Relaxed structures from a DFT study of the reaction MoF6* → MoF5* + F* on Si-terminated tetragonal MoSi2(112) precovered with 16.9 Si per nm²

They can include metastable forms and reference structures, such as a clean host or a free molecule. Learned potentials proposed many of the starting structures, and made any amorphous part.

A slab (Mo24Si81), relaxed in rev-vdW-DF2 with the first 48 atoms held:
105
Lattice="12.8556 0 0 -3.222 9.6417 0 0 0 30" pbc="T T F"
Si 3.178 3.18 6
Si 9.606 3.18 6
Si -0.039 6.394 6
Si 6.389 6.394 6
Si 3.172 9.608 6
Si 9.6 9.608 6
Si 5.609 2.397 6.673
Si 12.036 2.397 6.673
Si 2.392 5.611 6.673
Si 8.82 5.611 6.673
Si -0.825 8.825 6.673
Si 5.603 8.825 6.673
Mo 1.581 1.583 7.321
Mo 8.009 1.583 7.321
Mo 4.793 4.797 7.321
Mo 11.22 4.797 7.321
Mo 1.576 8.011 7.321
Mo 8.004 8.011 7.321
Si 3.982 0.769 7.968
Si 10.41 0.769 7.968
Si 0.765 3.983 7.968
Si 7.193 3.983 7.968
Si 3.977 7.197 7.968
Si 10.404 7.197 7.968
Si 3.196 3.199 8.641
Si 9.624 3.199 8.641
Si -0.02 6.413 8.641
Si 6.407 6.413 8.641
Si 3.191 9.627 8.641
Si 9.619 9.627 8.641
Mo 5.597 2.385 9.289
Mo 12.024 2.385 9.289
Mo 2.38 5.599 9.289
Mo 8.808 5.599 9.289
Mo -0.836 8.813 9.289
Mo 5.591 8.813 9.289
Si 1.57 1.571 9.937
Si 7.997 1.571 9.937
Si 4.781 4.785 9.937
Si 11.209 4.785 9.937
Si 1.564 7.999 9.937
Si 7.992 7.999 9.937
Si 4 0.787 10.609
Si 10.428 0.787 10.609
Si 0.784 4.001 10.609
Si 7.212 4.001 10.609
Si 3.995 7.215 10.609
Si 10.423 7.215 10.609
Mo 3.184 3.183 11.292
Mo 9.602 3.179 11.284
Mo -0.007 6.389 11.303
Mo 6.41 6.424 11.297
Mo 3.162 9.624 11.27
Mo 9.618 9.633 11.262
Si 5.577 2.41 11.888
Si 12.024 2.415 11.896
Si 2.38 5.606 11.923
Si -0.808 8.784 11.908
Si 5.593 8.822 11.924
Si 8.841 5.58 11.992
Si 1.631 7.973 12.532
Si 8.019 8.083 12.472
Si 1.59 1.596 12.562
Si 7.992 1.598 12.605
Si 4.785 4.825 12.622
Si 11.164 4.782 12.736
Mo 10.405 0.855 13.216
Mo 7.117 3.981 13.212
Mo -2.358 7.248 13.186
Mo 4.013 7.251 13.193
Mo 4.058 0.735 13.307
Mo 0.818 3.958 13.28
Si 6.732 6.406 13.79
Si 3.184 9.551 13.78
Si 9.484 9.573 13.809
Si 3.216 3.145 13.854
Si 9.455 3.196 13.873
Si 0.038 6.386 13.896
Si 11.647 2.917 14.547
Si 2.898 5.372 14.544
Si -1.185 9.355 14.461
Si 5.961 2.158 14.624
Si 5.407 9.449 14.653
Si 8.733 7.348 14.98
Si 1.092 8.352 15.078
Si 1.216 2.533 15.444
Si 6.031 4.643 15.488
Si 11.099 0.082 15.595
Si 5.321 6.94 15.609
Si -1.706 6.544 15.666
Si 3.441 1.584 15.786
Si 8.215 3.84 15.886
Si 0.504 4.899 15.983
Si 3.114 7.602 16.165
Si -0.859 8.618 16.65
Si -0.278 1.319 16.948
Si 6.886 2.096 16.861
Si 11.626 3.509 16.916
Si 2.637 5.352 16.947
Si 4.466 9.519 16.884
Si 4.718 3.274 16.963
Si 9.815 5.135 17.047
Si 6.575 8.354 17.046
Si 8.848 7.359 17.417
Si -2.551 9.147 18.281
